Relaxed structures from a DFT study of HfI4 adsorbed on fluorinated monoclinic HfO2(-111), with 18.3 F per nm²

They can include metastable forms and reference structures, such as a clean host or a free molecule. Learned potentials proposed many of the starting structures, and made any amorphous part.

A slab (F48Hf37I4O48), relaxed in r2SCAN+rVV10 with the first 48 atoms held:
137
Lattice="11.8704 0 0 -4.9449 11.0328 0 0 0 32" pbc="T T F"
F 9.338 1.95 5.002
F 3.736 5.632 5
F -1.868 9.308 5
F 0.893 5.012 5.549
F 6.496 1.331 5.55
F 7.156 8.689 5.55
F 2.478 2.905 5.79
F 8.741 6.584 5.793
F 3.136 10.257 5.793
F -0.059 2.375 5.91
F 6.208 6.051 5.912
F 0.603 9.726 5.913
F 7.902 3.656 6.112
F 2.297 7.333 6.113
F -3.308 11.009 6.113
F 10.588 0.273 6.436
F 4.982 3.952 6.436
F -0.624 7.63 6.437
O 4.238 0.622 6.831
Hf 9.644 2.478 6.787
O -1.368 4.301 6.831
Hf 4.039 6.155 6.787
O 4.898 7.978 6.832
Hf -1.566 9.832 6.787
Hf 6.326 0.195 7.047
Hf 0.721 3.875 7.045
Hf 6.986 7.552 7.046
Hf 3.796 2.488 7.232
Hf -1.809 6.166 7.234
Hf 4.457 9.844 7.234
F 8.348 0.873 7.5
F 2.743 4.551 7.499
F -2.862 8.229 7.502
Hf 0.484 0.349 7.714
Hf 6.749 4.027 7.713
Hf 1.143 7.705 7.713
F 1.806 2.053 7.871
O 5.873 2.157 7.941
F 8.072 5.729 7.873
O 0.267 5.835 7.941
F 2.467 9.407 7.875
O 6.533 9.512 7.942
O -0.677 2.062 8.205
O 5.588 5.74 8.205
O -0.017 9.419 8.206
O 8.494 3.226 8.455
O 2.889 6.904 8.455
O -2.716 10.583 8.455
O 3.828 2.943 9.168
O -1.789 6.609 9.17
O 4.473 10.288 9.178
O 6.627 0.214 9.505
O 0.99 3.889 9.493
O 7.272 7.547 9.486
O 0.208 0.256 9.816
O 6.492 3.917 9.777
O 0.883 7.627 9.815
Hf 5.497 1.975 10.111
Hf -0.121 5.667 10.104
Hf 6.181 9.307 10.082
O 4.206 0.409 10.184
O 4.857 7.775 10.175
Hf -0.294 2.328 10.312
O -1.417 4.102 10.272
Hf 5.974 5.975 10.331
Hf 0.374 9.681 10.295
Hf 8.518 3.48 10.51
Hf 2.936 7.179 10.486
Hf -2.68 10.828 10.497
O 9.636 1.689 10.598
O 4.035 5.366 10.591
O -1.552 9.049 10.573
Hf 8.36 0.112 10.734
Hf 2.755 3.801 10.7
Hf -2.855 7.487 10.74
O 1.759 1.861 10.965
O 8.054 5.531 10.996
O 2.419 9.223 11.034
O 1.642 5.612 11.328
O -3.948 9.268 11.319
O 7.245 1.904 11.388
O -1.176 6.529 11.641
O 5.106 10.169 11.644
O 4.331 2.689 11.654
F 6.085 4.254 12.204
O 6.089 6.606 12.302
O -0.172 2.723 12.356
O 0.478 10.106 12.352
O 2.657 0.047 12.581
O 3.314 7.429 12.565
O 8.769 3.653 12.681
F 0.227 0.147 12.863
O 2.455 3.698 12.867
O -3.228 7.33 12.892
Hf 1.567 1.838 13.042
F 0.771 7.487 12.966
O 3.1 10.989 12.959
Hf 7.655 5.468 13.064
Hf 2.17 9.117 13.147
F -0.067 5.071 13.422
F 6.286 8.715 13.444
F 5.673 1.453 13.519
Hf 7.818 1.978 13.635
Hf 4.587 3.429 13.555
Hf 2.037 5.701 13.563
Hf -1.227 7.001 13.629
Hf 5.222 10.648 13.565
Hf -3.56 9.366 13.743
O 9.824 1.496 13.848
O 4.084 5.321 13.834
O -1.506 8.949 13.819
Hf 4.91 7.133 14.012
Hf -0.678 10.771 13.957
F 3.384 1.791 14.176
Hf -1.257 3.395 14.157
F 6.635 3.624 14.256
F -2.413 5.429 14.311
F 4.017 9.177 14.349
F 0.468 2.196 14.695
F 6.664 6.115 14.682
F 0.993 9.62 14.692
F 2.5 7.334 14.753
F -2.694 10.805 14.944
F 6.595 10.406 15.018
F 8.798 3.158 15.121
F 1.765 4.786 15.187
F -0.227 6.868 15.252
F -3.627 8.263 15.283
F 7.237 1.175 15.402
F 4.747 0.312 15.846
F -0.774 4.018 15.854
F 4.97 7.41 15.878
I 4.558 3.45 16.514
Hf 6.169 0.988 17.358
I 2.677 9.734 17.582
I 7.89 2.695 18.528
I 4.375 0.51 19.294

A slab (F48Hf37I4O48), relaxed in r2SCAN+rVV10 with the first 48 atoms held:
137
Lattice="11.8704 0 0 -4.9449 11.0328 0 0 0 32" pbc="T T F"
F 9.338 1.95 5.002
F 3.736 5.632 5
F -1.868 9.308 5
F 0.893 5.012 5.549
F 6.496 1.331 5.55
F 7.156 8.689 5.55
F 2.478 2.905 5.79
F 8.741 6.584 5.793
F 3.136 10.257 5.793
F -0.059 2.375 5.91
F 6.208 6.051 5.912
F 0.603 9.726 5.913
F 7.902 3.656 6.112
F 2.297 7.333 6.113
F -3.308 11.009 6.113
F 10.588 0.273 6.436
F 4.982 3.952 6.436
F -0.624 7.63 6.437
O 4.238 0.622 6.831
Hf 9.644 2.478 6.787
O -1.368 4.301 6.831
Hf 4.039 6.155 6.787
O 4.898 7.978 6.832
Hf -1.566 9.832 6.787
Hf 6.326 0.195 7.047
Hf 0.721 3.875 7.045
Hf 6.986 7.552 7.046
Hf 3.796 2.488 7.232
Hf -1.809 6.166 7.234
Hf 4.457 9.844 7.234
F 8.348 0.873 7.5
F 2.743 4.551 7.499
F -2.862 8.229 7.502
Hf 0.484 0.349 7.714
Hf 6.749 4.027 7.713
Hf 1.143 7.705 7.713
F 1.806 2.053 7.871
O 5.873 2.157 7.941
F 8.072 5.729 7.873
O 0.267 5.835 7.941
F 2.467 9.407 7.875
O 6.533 9.512 7.942
O -0.677 2.062 8.205
O 5.588 5.74 8.205
O -0.017 9.419 8.206
O 8.494 3.226 8.455
O 2.889 6.904 8.455
O -2.716 10.583 8.455
O 3.812 2.91 9.171
O -1.794 6.59 9.167
O 4.473 10.269 9.187
O 6.613 0.21 9.508
O 0.997 3.877 9.476
O 7.258 7.56 9.487
O 0.209 0.251 9.821
O 6.481 3.926 9.815
O 0.871 7.61 9.814
Hf 5.49 1.982 10.11
Hf -0.095 5.645 10.083
Hf 6.155 9.336 10.122
O -1.402 4.1 10.249
O 4.204 0.424 10.264
Hf -0.289 2.316 10.296
Hf 5.97 5.989 10.281
O 4.871 7.774 10.28
Hf 0.375 9.68 10.303
O 9.629 1.685 10.544
Hf 8.536 3.476 10.499
O 4.025 5.363 10.508
Hf 2.918 7.139 10.501
O -1.568 9.041 10.546
Hf -2.679 10.826 10.515
Hf 8.369 0.115 10.747
Hf 2.756 3.807 10.726
Hf -2.857 7.483 10.707
O 1.764 1.852 10.981
O 8.01 5.526 10.998
O 2.432 9.198 10.99
O 1.634 5.575 11.326
O -3.953 9.258 11.335
O 7.247 1.908 11.365
O -1.17 6.525 11.626
O 4.448 2.886 11.65
O 5.085 10.198 11.703
O -0.261 2.61 12.337
O 0.445 10.001 12.345
O 5.974 6.202 12.352
O 2.613 0.034 12.625
O 8.889 3.72 12.6
O 3.285 7.336 12.579
O -3.226 7.278 12.826
F 0.151 0.096 12.898
O 2.353 3.634 12.86
F 0.817 7.438 12.904
O 3.047 10.965 12.913
Hf 1.472 1.776 13.064
F 6.419 3.711 13.126
Hf 7.746 5.438 13.095
Hf 2.149 9.114 13.068
F -0.114 4.913 13.32
F 6.234 8.533 13.312
F 5.466 1.329 13.4
Hf 7.614 1.919 13.611
Hf -1.163 6.957 13.562
Hf 4.38 3.295 13.659
Hf 1.915 5.616 13.744
Hf -3.602 9.267 13.704
Hf 5.171 10.634 13.703
O -1.506 8.844 13.844
O 9.655 1.491 13.9
O 3.982 5.204 13.938
Hf 4.856 6.982 13.96
Hf -1.402 3.332 14.056
Hf -0.718 10.699 14.076
F 3.986 9.031 14.197
F 3.173 1.796 14.385
F -2.359 5.492 14.373
F 0.317 2.114 14.683
F 6.591 5.904 14.698
F 1.039 9.513 14.691
F 8.349 3.377 14.889
F 2.723 7.113 14.902
F 6.716 10.15 14.944
F 0.197 6.571 14.992
F -2.74 10.642 14.963
F 7.152 1.04 15.205
F 1.761 4.449 15.228
F 8.224 8.049 15.178
F 5.351 3.125 15.296
F -1.066 3.845 15.836
F 5.272 7.713 15.811
F 4.559 0.154 15.86
I 4.331 10.648 16.872
I 3.977 5.583 17.86
Hf 5.028 8.083 17.932
I 7.611 7.94 18.521
I 3.935 8.829 20.267

A slab (F48Hf37I4O48), relaxed in r2SCAN+rVV10 with the first 48 atoms held:
137
Lattice="11.8704 0 0 -4.9449 11.0328 0 0 0 32" pbc="T T F"
F 9.338 1.95 5.002
F 3.736 5.632 5
F -1.868 9.308 5
F 0.893 5.012 5.549
F 6.496 1.331 5.55
F 7.156 8.689 5.55
F 2.478 2.905 5.79
F 8.741 6.584 5.793
F 3.136 10.257 5.793
F -0.059 2.375 5.91
F 6.208 6.051 5.912
F 0.603 9.726 5.913
F 7.902 3.656 6.112
F 2.297 7.333 6.113
F -3.308 11.009 6.113
F 10.588 0.273 6.436
F 4.982 3.952 6.436
F -0.624 7.63 6.437
O 4.238 0.622 6.831
Hf 9.644 2.478 6.787
O -1.368 4.301 6.831
Hf 4.039 6.155 6.787
O 4.898 7.978 6.832
Hf -1.566 9.832 6.787
Hf 6.326 0.195 7.047
Hf 0.721 3.875 7.045
Hf 6.986 7.552 7.046
Hf 3.796 2.488 7.232
Hf -1.809 6.166 7.234
Hf 4.457 9.844 7.234
F 8.348 0.873 7.5
F 2.743 4.551 7.499
F -2.862 8.229 7.502
Hf 0.484 0.349 7.714
Hf 6.749 4.027 7.713
Hf 1.143 7.705 7.713
F 1.806 2.053 7.871
O 5.873 2.157 7.941
F 8.072 5.729 7.873
O 0.267 5.835 7.941
F 2.467 9.407 7.875
O 6.533 9.512 7.942
O -0.677 2.062 8.205
O 5.588 5.74 8.205
O -0.017 9.419 8.206
O 8.494 3.226 8.455
O 2.889 6.904 8.455
O -2.716 10.583 8.455
O 3.81 2.914 9.166
O -1.793 6.593 9.187
O 4.475 10.266 9.169
O 6.6 0.197 9.469
O 0.991 3.889 9.485
O 7.272 7.56 9.5
O 0.213 0.248 9.815
O 6.477 3.932 9.812
O 0.869 7.606 9.819
Hf 5.505 1.968 10.081
Hf -0.114 5.661 10.118
Hf 6.167 9.327 10.094
O 4.207 0.42 10.249
Hf -0.293 2.314 10.285
O -1.398 4.098 10.278
Hf 5.977 5.994 10.297
O 4.869 7.778 10.266
Hf 0.368 9.668 10.295
O 9.634 1.681 10.521
Hf 8.524 3.46 10.503
O 4.03 5.365 10.536
Hf 2.926 7.15 10.512
O -1.577 9.042 10.543
Hf -2.679 10.83 10.511
Hf 8.345 0.131 10.709
Hf 2.744 3.809 10.707
Hf -2.848 7.483 10.754
O 1.744 1.855 10.989
O 8.039 5.518 10.987
O 2.423 9.208 10.984
O 7.24 1.896 11.314
O 1.648 5.585 11.338
O -3.959 9.26 11.356
O 4.439 2.855 11.627
O 5.09 10.223 11.632
O -1.182 6.534 11.702
O 6.023 6.261 12.342
O 0.404 9.948 12.344
O -0.278 2.565 12.351
O 2.665 0.081 12.593
O 8.899 3.659 12.595
O 3.289 7.395 12.62
O 2.383 3.61 12.826
O 3.025 10.988 12.848
F 0.168 0.073 12.926
F 6.442 3.733 12.917
O -3.239 7.292 12.9
F 0.813 7.452 12.898
Hf 1.496 1.767 13.091
Hf 7.756 5.436 13.062
Hf 2.146 9.129 13.076
F 5.504 1.23 13.32
F -0.057 4.872 13.312
F 6.127 8.6 13.301
Hf 4.457 3.272 13.565
Hf 5.094 10.637 13.576
Hf 1.975 5.591 13.711
Hf -1.121 6.969 13.685
Hf -3.697 9.272 13.726
Hf 7.536 1.913 13.757
O 9.625 1.485 13.927
O 4.067 5.149 13.894
O -1.609 8.848 13.941
Hf -1.402 3.296 13.97
Hf -0.751 10.669 14.028
Hf 4.877 6.989 14.059
F -2.299 5.376 14.236
F 3.249 1.835 14.386
F 3.89 9.186 14.38
F 0.32 2.177 14.693
F 6.626 5.794 14.684
F 0.983 9.458 14.683
F 8.388 3.371 14.934
F 0.409 6.498 14.943
F 2.838 7 14.943
F -2.905 10.765 14.879
F 5.821 2.88 14.997
F 6.414 10.276 15.009
F 7.377 0.746 15.234
F 1.881 4.382 15.183
F 7.881 8.183 15.224
F 4.516 0.154 15.811
F -0.943 4.041 15.801
F 5.232 7.532 15.826
I -1.887 6.87 17.046
I 9.881 1.689 17.701
Hf -1.149 4.286 17.941
I 1.431 4.278 18.561
I 9.527 4.739 20.3

A slab (F48Hf37I4O48), relaxed in r2SCAN+rVV10 with the first 48 atoms held:
137
Lattice="11.8704 0 0 -4.9449 11.0328 0 0 0 32" pbc="T T F"
F 9.338 1.95 5.002
F 3.736 5.632 5
F -1.868 9.308 5
F 0.893 5.012 5.549
F 6.496 1.331 5.55
F 7.156 8.689 5.55
F 2.478 2.905 5.79
F 8.741 6.584 5.793
F 3.136 10.257 5.793
F -0.059 2.375 5.91
F 6.208 6.051 5.912
F 0.603 9.726 5.913
F 7.902 3.656 6.112
F 2.297 7.333 6.113
F -3.308 11.009 6.113
F 10.588 0.273 6.436
F 4.982 3.952 6.436
F -0.624 7.63 6.437
O 4.238 0.622 6.831
Hf 9.644 2.478 6.787
O -1.368 4.301 6.831
Hf 4.039 6.155 6.787
O 4.898 7.978 6.832
Hf -1.566 9.832 6.787
Hf 6.326 0.195 7.047
Hf 0.721 3.875 7.045
Hf 6.986 7.552 7.046
Hf 3.796 2.488 7.232
Hf -1.809 6.166 7.234
Hf 4.457 9.844 7.234
F 8.348 0.873 7.5
F 2.743 4.551 7.499
F -2.862 8.229 7.502
Hf 0.484 0.349 7.714
Hf 6.749 4.027 7.713
Hf 1.143 7.705 7.713
F 1.806 2.053 7.871
O 5.873 2.157 7.941
F 8.072 5.729 7.873
O 0.267 5.835 7.941
F 2.467 9.407 7.875
O 6.533 9.512 7.942
O -0.677 2.062 8.205
O 5.588 5.74 8.205
O -0.017 9.419 8.206
O 8.494 3.226 8.455
O 2.889 6.904 8.455
O -2.716 10.583 8.455
O 3.814 2.887 9.176
O -1.785 6.603 9.161
O 4.457 10.244 9.209
O 6.633 0.2 9.537
O 0.985 3.893 9.478
O 7.254 7.579 9.521
O 0.208 0.256 9.82
O 6.475 3.896 9.815
O 0.879 7.621 9.823
Hf 5.509 1.968 10.118
Hf -0.135 5.665 10.125
O -1.425 4.095 10.231
Hf 6.14 9.354 10.167
O 4.216 0.434 10.287
Hf -0.301 2.325 10.283
Hf 5.97 5.985 10.263
O 4.876 7.764 10.332
Hf 0.401 9.679 10.319
O 9.622 1.67 10.525
Hf 8.536 3.446 10.486
O 3.997 5.362 10.452
Hf 2.917 7.148 10.506
O -1.553 9.061 10.511
Hf -2.669 10.839 10.488
Hf 2.751 3.815 10.689
Hf -2.825 7.49 10.702
Hf 8.406 0.061 10.83
O 8.023 5.505 10.923
O 1.758 1.868 10.954
O 2.446 9.17 11.085
O 1.616 5.584 11.338
O 7.241 1.863 11.436
O -3.921 9.31 11.359
O 4.486 2.936 11.663
O -1.23 6.484 11.664
O 5.103 10.21 11.737
O -0.229 2.724 12.313
O 5.908 5.978 12.316
O 0.507 10.064 12.347
O 2.591 0.105 12.6
O 8.776 3.652 12.602
O 3.252 7.26 12.609
O 8.533 7.256 12.748
O 2.38 3.662 12.834
Hf 1.443 1.827 13.027
Hf 7.715 5.403 12.987
F 0.696 7.431 12.965
F 0.17 0.099 13.083
O 3.032 10.896 13.09
F 6.242 8.424 13.177
Hf 2.126 9.025 13.201
F 5.426 1.369 13.422
O -1.495 8.924 13.412
F 6.427 3.666 13.493
F -0.14 5.038 13.467
O 9.726 1.506 13.587
Hf 7.707 1.88 13.576
Hf 4.336 3.325 13.643
Hf 1.94 5.681 13.613
Hf -3.565 9.226 13.588
Hf -1.324 7.003 13.718
Hf 5.2 10.642 13.902
Hf -0.739 10.71 13.93
O 3.959 5.217 14.022
Hf 4.922 6.972 13.986
Hf -1.383 3.355 14.104
F 4.045 8.961 14.242
F 9.41 5.364 14.315
F 3.107 1.823 14.358
F 6.746 6.08 14.644
F 0.329 2.17 14.678
F 0.904 9.596 14.73
F 2.311 7.345 14.779
F 8.553 3.157 14.971
F -2.972 7.85 15.011
F 6.855 9.732 14.958
F -2.605 10.486 14.954
F 1.691 4.663 15.195
F -0.244 6.889 15.282
F 6.899 1.341 15.351
F 5.017 3.042 15.516
F 4.578 0.399 15.782
F -0.999 3.9 15.859
F 4.891 7.21 15.852
I 9.686 0.2 16.557
Hf 5.602 1.695 17.152
I 7.267 3.587 18.094
I 3.247 2.349 18.28
I 1.361 10.54 18.546
